Relaxed structures from a DFT study of CF2 adsorbed on aminated monoclinic HfO2(001), with 3.8 bridging NH2 and 3.8 bridging OH per nm²

They can include metastable forms and reference structures, such as a clean host or a free molecule. Learned potentials proposed many of the starting structures, and made any amorphous part.

A slab (CF2H24Hf32N8O64), relaxed in r2SCAN+rVV10 with the first 40 atoms held:
131
Lattice="10.179 0 0 0 10.3684 0 0 0 29" pbc="T T F"
H 4.284 1.05 5.001
H 9.373 1.047 5
H 4.287 6.232 5
H 9.374 6.232 5.001
H 3.098 2.048 5.49
H 8.188 2.046 5.488
H 3.101 7.231 5.486
H 8.187 7.23 5.488
N 3.767 1.36 5.815
N 8.857 1.359 5.814
N 3.769 6.543 5.813
N 8.856 6.543 5.814
O 4.429 3.962 6.258
O 9.518 3.962 6.258
O 4.428 9.146 6.258
O 9.518 9.146 6.258
H 0.518 0.019 6.366
H 5.608 0.019 6.365
H 0.519 5.203 6.365
H 5.607 5.203 6.369
O 1.145 0.739 6.639
O 6.234 0.739 6.64
O 1.146 5.925 6.638
O 6.234 5.923 6.642
Hf 2.993 4.974 7.156
Hf 8.082 4.974 7.157
Hf 2.992 10.159 7.157
Hf 8.082 10.158 7.157
Hf 5.071 2.413 7.383
Hf 10.161 2.412 7.382
Hf 5.071 7.597 7.383
Hf 10.16 7.596 7.383
O 1.775 3.385 7.637
O 6.864 3.384 7.637
O 1.775 8.568 7.637
O 6.864 8.569 7.637
O 3.574 1.24 8.471
O 8.664 1.239 8.471
O 3.574 6.424 8.47
O 8.663 6.423 8.471
O 4.044 3.898 8.771
O 9.123 3.895 8.789
O 4.038 9.079 8.772
O 9.127 9.082 8.773
O 0.782 1.693 9.325
O 5.872 1.692 9.327
O 0.779 6.877 9.331
O 5.872 6.876 9.326
Hf 2.462 2.782 9.649
Hf 7.547 2.781 9.669
Hf 2.465 7.957 9.655
Hf 7.556 7.959 9.654
Hf 4.699 0.218 10.104
Hf 9.783 0.229 10.107
Hf 4.711 5.404 10.111
Hf 9.787 5.409 10.116
O 1.324 4.311 10.357
O 6.428 4.313 10.377
O 1.317 9.485 10.36
O 6.409 9.479 10.367
O 3.129 1.337 11.037
O 3.138 6.516 11.047
O 8.218 6.52 11.049
O 8.216 1.344 11.055
O 3.625 3.842 11.314
O 3.621 9.024 11.329
O 8.712 9.027 11.327
O 8.719 3.857 11.387
O 0.331 0.865 12.007
O 5.434 0.867 11.997
O 0.344 6.054 12.019
O 5.441 6.051 12.019
Hf 2.056 4.947 12.266
Hf 7.167 4.971 12.308
Hf 2.045 10.12 12.26
Hf 7.146 10.127 12.268
Hf 4.27 2.388 12.674
Hf 9.385 2.398 12.745
Hf 4.282 7.573 12.719
Hf 9.379 7.597 12.716
O 0.923 3.427 12.986
O 5.988 3.452 12.991
O 0.903 8.645 13.032
O 5.968 8.664 13.042
O 2.721 1.254 13.591
O 7.777 1.269 13.626
O 2.711 6.443 13.612
O 7.817 6.497 13.612
O 3.219 3.922 13.887
O 3.186 9.101 13.904
O 8.283 9.146 13.904
O 8.257 3.938 14.049
O 4.969 1.774 14.691
O 10.094 1.772 14.711
O 4.958 6.99 14.734
O 10.052 7.037 14.746
Hf 1.719 2.725 14.95
Hf 6.701 2.742 14.905
Hf 1.694 7.927 15
Hf 6.767 7.934 14.972
Hf 3.751 0.18 15.217
Hf 8.832 0.243 15.249
Hf 3.773 5.375 15.236
Hf 8.913 5.484 15.34
O 0.574 4.403 15.53
O 5.681 4.397 15.738
O 0.508 9.632 15.689
O 5.627 9.653 15.715
H 1.128 5.053 16.017
H 6.298 5.181 15.961
H 1.133 10.34 15.988
O 2.347 1.207 16.127
O 2.359 6.402 16.13
O 7.274 6.361 16.093
H 6.216 10.333 16.097
O 7.526 1.445 16.187
N 2.984 3.803 16.553
N 2.98 8.998 16.566
N 8.055 9.006 16.556
H 3.627 3.105 16.909
H 3.623 8.291 16.903
H 8.761 8.342 16.862
N 8.421 4.09 17.206
H 2.438 4.12 17.349
H 8.902 3.211 17.37
H 7.528 9.234 17.393
H 2.462 9.324 17.374
C 9.251 5.273 17.593
H 7.544 4.092 17.719
F 0.205 4.775 18.225
F 8.575 5.944 18.579

A slab (CF2H24Hf32N8O64), relaxed in r2SCAN+rVV10 with the first 40 atoms held:
131
Lattice="10.179 0 0 0 10.3684 0 0 0 29" pbc="T T F"
H 4.284 1.05 5.001
H 9.373 1.047 5
H 4.287 6.232 5
H 9.374 6.232 5.001
H 3.098 2.048 5.49
H 8.188 2.046 5.488
H 3.101 7.231 5.486
H 8.187 7.23 5.488
N 3.767 1.36 5.815
N 8.857 1.359 5.814
N 3.769 6.543 5.813
N 8.856 6.543 5.814
O 4.429 3.962 6.258
O 9.518 3.962 6.258
O 4.428 9.146 6.258
O 9.518 9.146 6.258
H 0.518 0.019 6.366
H 5.608 0.019 6.365
H 0.519 5.203 6.365
H 5.607 5.203 6.369
O 1.145 0.739 6.639
O 6.234 0.739 6.64
O 1.146 5.925 6.638
O 6.234 5.923 6.642
Hf 2.993 4.974 7.156
Hf 8.082 4.974 7.157
Hf 2.992 10.159 7.157
Hf 8.082 10.158 7.157
Hf 5.071 2.413 7.383
Hf 10.161 2.412 7.382
Hf 5.071 7.597 7.383
Hf 10.16 7.596 7.383
O 1.775 3.385 7.637
O 6.864 3.384 7.637
O 1.775 8.568 7.637
O 6.864 8.569 7.637
O 3.574 1.24 8.471
O 8.664 1.239 8.471
O 3.574 6.424 8.47
O 8.663 6.423 8.471
O 4.039 3.895 8.772
O 9.128 3.897 8.773
O 4.044 9.083 8.771
O 9.123 9.08 8.79
O 0.779 1.692 9.33
O 5.873 1.691 9.326
O 0.782 6.877 9.325
O 5.872 6.877 9.328
Hf 2.461 7.966 9.649
Hf 2.465 2.773 9.655
Hf 7.556 2.775 9.654
Hf 7.546 7.965 9.669
Hf 4.711 0.22 10.111
Hf 9.787 0.225 10.116
Hf 4.699 5.402 10.103
Hf 9.783 5.413 10.107
O 1.316 4.301 10.361
O 6.409 4.295 10.366
O 1.323 9.495 10.357
O 6.428 9.497 10.378
O 3.138 1.332 11.047
O 8.218 1.336 11.05
O 3.129 6.521 11.037
O 8.216 6.528 11.056
O 3.62 3.84 11.329
O 8.712 3.843 11.327
O 3.625 9.027 11.314
O 8.719 9.041 11.387
O 0.344 0.871 12.018
O 5.441 0.867 12.019
O 0.331 6.049 12.007
O 5.434 6.051 11.996
Hf 2.044 4.936 12.26
Hf 7.146 4.943 12.268
Hf 2.056 10.131 12.266
Hf 7.167 10.155 12.308
Hf 4.281 2.389 12.718
Hf 9.379 2.413 12.717
Hf 4.269 7.572 12.674
Hf 9.385 7.582 12.746
O 0.903 3.461 13.032
O 5.967 3.481 13.042
O 0.922 8.613 12.989
O 5.988 8.636 12.99
O 2.711 1.259 13.612
O 7.817 1.313 13.612
O 2.72 6.439 13.591
O 7.777 6.453 13.626
O 3.186 3.917 13.904
O 8.283 3.962 13.904
O 3.218 9.106 13.886
O 8.257 9.122 14.051
O 4.957 1.806 14.733
O 10.053 1.851 14.746
O 4.967 6.958 14.691
O 10.095 6.955 14.71
Hf 6.7 7.926 14.905
Hf 1.694 2.742 15.001
Hf 6.766 2.75 14.971
Hf 1.718 7.91 14.951
Hf 3.773 0.192 15.235
Hf 3.75 5.364 15.217
Hf 8.832 5.428 15.249
Hf 8.913 0.3 15.342
O 0.572 9.583 15.54
O 0.507 4.447 15.688
O 5.626 4.468 15.715
O 5.682 9.583 15.735
H 6.298 0.001 15.954
H 1.132 5.156 15.986
H 1.127 10.231 16.028
O 2.36 1.217 16.131
O 7.271 1.177 16.092
H 6.214 5.147 16.1
O 2.346 6.39 16.127
O 7.525 6.63 16.187
N 2.978 3.813 16.567
N 8.053 3.822 16.555
N 2.99 8.986 16.55
H 3.619 3.105 16.905
H 8.76 3.157 16.86
H 3.638 8.289 16.899
N 8.414 9.28 17.212
H 7.527 4.049 17.393
H 2.458 4.139 17.373
H 8.892 8.401 17.383
H 2.452 9.3 17.352
C 9.242 0.096 17.598
H 7.534 9.287 17.719
F 0.196 9.97 18.231
F 8.564 0.768 18.581

A slab (CF2H24Hf32N8O64), relaxed in r2SCAN+rVV10 with the first 40 atoms held:
131
Lattice="10.179 0 0 0 10.3684 0 0 0 29" pbc="T T F"
H 4.284 1.05 5.001
H 9.373 1.047 5
H 4.287 6.232 5
H 9.374 6.232 5.001
H 3.098 2.048 5.49
H 8.188 2.046 5.488
H 3.101 7.231 5.486
H 8.187 7.23 5.488
N 3.767 1.36 5.815
N 8.857 1.359 5.814
N 3.769 6.543 5.813
N 8.856 6.543 5.814
O 4.429 3.962 6.258
O 9.518 3.962 6.258
O 4.428 9.146 6.258
O 9.518 9.146 6.258
H 0.518 0.019 6.366
H 5.608 0.019 6.365
H 0.519 5.203 6.365
H 5.607 5.203 6.369
O 1.145 0.739 6.639
O 6.234 0.739 6.64
O 1.146 5.925 6.638
O 6.234 5.923 6.642
Hf 2.993 4.974 7.156
Hf 8.082 4.974 7.157
Hf 2.992 10.159 7.157
Hf 8.082 10.158 7.157
Hf 5.071 2.413 7.383
Hf 10.161 2.412 7.382
Hf 5.071 7.597 7.383
Hf 10.16 7.596 7.383
O 1.775 3.385 7.637
O 6.864 3.384 7.637
O 1.775 8.568 7.637
O 6.864 8.569 7.637
O 3.574 1.24 8.471
O 8.664 1.239 8.471
O 3.574 6.424 8.47
O 8.663 6.423 8.471
O 4.038 3.896 8.772
O 9.128 3.896 8.77
O 4.042 9.083 8.773
O 9.128 9.085 8.773
O 0.776 1.696 9.336
O 5.877 1.685 9.327
O 0.78 6.88 9.332
O 5.871 6.872 9.323
Hf 2.465 2.773 9.655
Hf 7.559 2.77 9.657
Hf 2.463 7.965 9.655
Hf 7.55 7.965 9.654
Hf 4.708 0.22 10.115
Hf 9.785 0.221 10.118
Hf 4.692 5.408 10.104
Hf 9.789 5.403 10.105
O 1.326 4.303 10.359
O 6.403 4.288 10.361
O 1.322 9.498 10.357
O 6.413 9.484 10.383
O 3.132 1.332 11.049
O 3.122 6.513 11.043
O 8.218 6.516 11.028
O 8.206 1.33 11.086
O 3.624 3.836 11.33
O 8.715 3.822 11.316
O 3.622 9.023 11.321
O 8.714 9.029 11.32
O 0.328 0.85 12.035
O 5.439 0.881 12.022
O 0.323 6.029 12.021
O 5.436 6.059 11.992
Hf 7.154 4.955 12.234
Hf 2.042 4.936 12.267
Hf 2.062 10.134 12.265
Hf 7.158 10.138 12.3
Hf 4.278 2.397 12.719
Hf 9.363 2.385 12.749
Hf 4.276 7.572 12.707
Hf 9.389 7.611 12.705
O 0.886 3.438 13.02
O 0.931 8.618 12.993
O 5.968 8.656 13.016
O 5.962 3.497 13.056
O 2.716 1.273 13.613
O 2.696 6.447 13.601
O 7.811 6.467 13.564
O 7.762 1.275 13.732
O 3.177 3.925 13.901
O 8.269 3.947 13.851
O 3.203 9.122 13.893
O 8.3 9.124 13.881
O 4.94 6.976 14.71
O 4.984 1.798 14.761
O 10.033 1.839 14.784
O 10.054 7.034 14.751
Hf 6.763 7.907 14.919
Hf 1.677 2.751 14.996
Hf 6.737 2.823 14.956
Hf 1.704 7.928 14.969
Hf 3.76 0.202 15.228
Hf 3.741 5.383 15.225
Hf 8.845 5.413 15.163
Hf 8.891 0.197 15.329
O 0.531 4.467 15.648
O 0.574 9.653 15.602
O 5.597 4.451 15.696
O 5.611 9.572 15.697
H 1.145 5.181 15.968
H 6.244 5.189 15.951
H 1.178 10.365 15.953
O 2.326 1.215 16.131
O 7.337 6.327 16.054
O 2.316 6.405 16.135
H 6.167 10.182 16.214
O 7.309 1.294 16.378
N 8.089 3.851 16.437
H 8.888 8.152 16.443
N 8.11 8.803 16.408
N 2.964 3.814 16.564
N 2.978 9.002 16.556
H 8.842 3.232 16.703
H 3.624 3.124 16.904
H 3.64 8.316 16.898
H 7.625 4.098 17.303
C 8.251 0.924 17.378
H 2.44 4.13 17.372
H 7.784 8.882 17.362
H 2.442 9.311 17.36
F 8.646 1.996 18.149
F 7.521 0.192 18.306

A slab (CF2H24Hf32N8O64), relaxed in r2SCAN+rVV10 with the first 40 atoms held:
131
Lattice="10.179 0 0 0 10.3684 0 0 0 29" pbc="T T F"
H 4.284 1.05 5.001
H 9.373 1.047 5
H 4.287 6.232 5
H 9.374 6.232 5.001
H 3.098 2.048 5.49
H 8.188 2.046 5.488
H 3.101 7.231 5.486
H 8.187 7.23 5.488
N 3.767 1.36 5.815
N 8.857 1.359 5.814
N 3.769 6.543 5.813
N 8.856 6.543 5.814
O 4.429 3.962 6.258
O 9.518 3.962 6.258
O 4.428 9.146 6.258
O 9.518 9.146 6.258
H 0.518 0.019 6.366
H 5.608 0.019 6.365
H 0.519 5.203 6.365
H 5.607 5.203 6.369
O 1.145 0.739 6.639
O 6.234 0.739 6.64
O 1.146 5.925 6.638
O 6.234 5.923 6.642
Hf 2.993 4.974 7.156
Hf 8.082 4.974 7.157
Hf 2.992 10.159 7.157
Hf 8.082 10.158 7.157
Hf 5.071 2.413 7.383
Hf 10.161 2.412 7.382
Hf 5.071 7.597 7.383
Hf 10.16 7.596 7.383
O 1.775 3.385 7.637
O 6.864 3.384 7.637
O 1.775 8.568 7.637
O 6.864 8.569 7.637
O 3.574 1.24 8.471
O 8.664 1.239 8.471
O 3.574 6.424 8.47
O 8.663 6.423 8.471
O 4.039 3.894 8.77
O 9.128 3.895 8.772
O 4.04 9.082 8.773
O 9.127 9.085 8.778
O 0.777 1.693 9.338
O 5.875 1.686 9.325
O 0.781 6.878 9.33
O 5.873 6.875 9.32
Hf 2.465 2.774 9.654
Hf 7.555 2.773 9.658
Hf 2.464 7.964 9.66
Hf 7.55 7.965 9.655
Hf 4.699 0.221 10.109
Hf 9.787 0.222 10.124
Hf 4.698 5.407 10.101
Hf 9.79 5.404 10.102
O 1.323 4.302 10.36
O 6.41 4.293 10.361
O 1.321 9.494 10.366
O 6.412 9.49 10.376
O 3.129 1.332 11.044
O 3.127 6.514 11.044
O 8.221 6.518 11.031
O 8.208 1.338 11.081
O 3.623 3.837 11.325
O 8.718 3.834 11.329
O 3.626 9.027 11.327
O 8.709 9.025 11.335
O 0.321 0.851 12.046
O 5.441 0.887 12.01
O 0.331 6.037 12.015
O 5.445 6.063 11.978
Hf 7.163 4.972 12.249
Hf 2.045 4.934 12.265
Hf 2.063 10.132 12.28
Hf 7.146 10.148 12.279
Hf 4.268 2.391 12.714
Hf 9.366 2.404 12.748
Hf 4.29 7.567 12.709
Hf 9.382 7.584 12.711
O 0.89 3.435 13.021
O 0.912 8.628 13.01
O 5.991 8.655 13.015
O 5.962 3.509 13.052
O 2.73 1.268 13.603
O 2.692 6.449 13.599
O 7.825 6.457 13.583
O 7.768 1.282 13.718
O 3.179 3.925 13.891
O 8.264 3.955 13.888
O 3.203 9.109 13.897
O 8.298 9.136 13.897
O 4.986 1.822 14.733
O 4.967 6.937 14.669
O 10.031 1.816 14.788
O 10.057 7.03 14.765
Hf 6.706 2.863 14.931
Hf 1.7 2.718 14.993
Hf 1.706 7.929 14.972
Hf 6.685 8.04 15.003
Hf 8.904 0.15 15.221
Hf 3.739 5.387 15.21
Hf 8.817 5.454 15.213
Hf 3.861 0.132 15.251
O 0.571 9.675 15.592
O 0.51 4.444 15.655
O 5.626 4.507 15.684
O 5.564 9.516 15.684
H 1.217 0.037 15.877
H 1.128 5.148 15.971
H 6.244 5.25 15.962
O 2.328 1.175 16.109
O 2.332 6.406 16.137
O 7.375 6.455 16.126
O 7.428 1.248 16.286
N 2.986 3.793 16.545
N 8.062 3.843 16.511
N 2.947 8.997 16.583
N 8.182 9.023 16.587
H 8.799 3.21 16.8
H 8.862 8.3 16.795
H 3.654 3.106 16.877
H 3.566 8.297 16.973
H 2.389 9.36 17.347
H 2.471 4.107 17.359
H 7.563 4.114 17.351
H 7.652 9.142 17.439
C 6.832 1.141 17.472
F 5.832 2.107 17.538
H 6.352 0.18 17.656
F 7.695 1.429 18.489

A slab (CF2H24Hf32N8O64), relaxed in r2SCAN+rVV10 with the first 40 atoms held:
131
Lattice="10.179 0 0 0 10.3684 0 0 0 29" pbc="T T F"
H 4.284 1.05 5.001
H 9.373 1.047 5
H 4.287 6.232 5
H 9.374 6.232 5.001
H 3.098 2.048 5.49
H 8.188 2.046 5.488
H 3.101 7.231 5.486
H 8.187 7.23 5.488
N 3.767 1.36 5.815
N 8.857 1.359 5.814
N 3.769 6.543 5.813
N 8.856 6.543 5.814
O 4.429 3.962 6.258
O 9.518 3.962 6.258
O 4.428 9.146 6.258
O 9.518 9.146 6.258
H 0.518 0.019 6.366
H 5.608 0.019 6.365
H 0.519 5.203 6.365
H 5.607 5.203 6.369
O 1.145 0.739 6.639
O 6.234 0.739 6.64
O 1.146 5.925 6.638
O 6.234 5.923 6.642
Hf 2.993 4.974 7.156
Hf 8.082 4.974 7.157
Hf 2.992 10.159 7.157
Hf 8.082 10.158 7.157
Hf 5.071 2.413 7.383
Hf 10.161 2.412 7.382
Hf 5.071 7.597 7.383
Hf 10.16 7.596 7.383
O 1.775 3.385 7.637
O 6.864 3.384 7.637
O 1.775 8.568 7.637
O 6.864 8.569 7.637
O 3.574 1.24 8.471
O 8.664 1.239 8.471
O 3.574 6.424 8.47
O 8.663 6.423 8.471
O 4.039 3.898 8.774
O 9.127 3.897 8.777
O 4.038 9.081 8.775
O 9.128 9.081 8.774
O 0.784 1.688 9.326
O 5.871 1.69 9.329
O 0.782 6.872 9.327
O 5.871 6.875 9.329
Hf 2.463 2.776 9.656
Hf 7.552 2.776 9.659
Hf 2.463 7.96 9.657
Hf 7.554 7.96 9.657
Hf 4.697 0.222 10.11
Hf 9.787 0.224 10.11
Hf 4.699 5.407 10.11
Hf 9.787 5.407 10.112
O 1.318 4.297 10.372
O 6.411 4.301 10.37
O 1.319 9.482 10.371
O 6.409 9.483 10.368
O 3.127 1.334 11.046
O 8.218 1.334 11.045
O 3.129 6.517 11.046
O 8.217 6.518 11.047
O 3.624 3.84 11.33
O 8.714 3.842 11.343
O 3.624 9.023 11.332
O 8.714 9.025 11.329
O 0.341 0.873 12.014
O 5.427 0.866 12.014
O 0.342 6.056 12.013
O 5.429 6.051 12.018
Hf 2.057 4.949 12.27
Hf 7.144 4.947 12.274
Hf 2.056 10.133 12.271
Hf 7.146 10.134 12.267
Hf 4.283 2.4 12.717
Hf 9.379 2.402 12.728
Hf 4.288 7.586 12.723
Hf 9.377 7.588 12.718
O 0.891 3.473 13.041
O 5.987 3.455 13.027
O 0.891 8.653 13.036
O 5.983 8.65 13.035
O 2.709 1.276 13.611
O 7.8 1.276 13.605
O 2.711 6.462 13.611
O 7.805 6.458 13.611
O 3.191 3.939 13.9
O 8.272 3.935 13.93
O 3.188 9.122 13.903
O 8.277 9.122 13.899
O 4.96 1.816 14.747
O 10.053 1.82 14.758
O 4.965 7.003 14.757
O 10.051 7.001 14.751
Hf 1.685 2.759 14.993
Hf 6.752 2.751 14.986
Hf 1.682 7.944 14.991
Hf 6.768 7.949 14.986
Hf 3.749 0.21 15.231
Hf 8.844 0.211 15.224
Hf 3.749 5.398 15.228
Hf 8.85 5.408 15.228
O 0.526 4.452 15.695
O 5.622 4.457 15.669
O 0.527 9.635 15.691
O 5.616 9.64 15.687
H 6.244 5.184 15.941
H 1.145 5.165 16.006
H 1.145 10.351 15.995
H 6.234 10.355 15.994
O 2.316 1.224 16.137
O 7.413 1.231 16.121
O 2.313 6.41 16.136
O 7.411 6.408 16.134
N 2.99 3.824 16.559
N 8.1 3.813 16.613
N 2.983 9.006 16.56
N 8.066 9.01 16.556
H 8.816 3.1 16.743
H 3.662 3.139 16.887
H 3.648 8.314 16.884
H 8.733 8.323 16.889
H 2.472 4.126 17.376
H 2.466 9.313 17.376
H 7.554 9.331 17.371
C 7.575 4.083 17.885
H 6.94 4.966 17.909
F 6.842 3.025 18.388
F 8.592 4.27 18.8
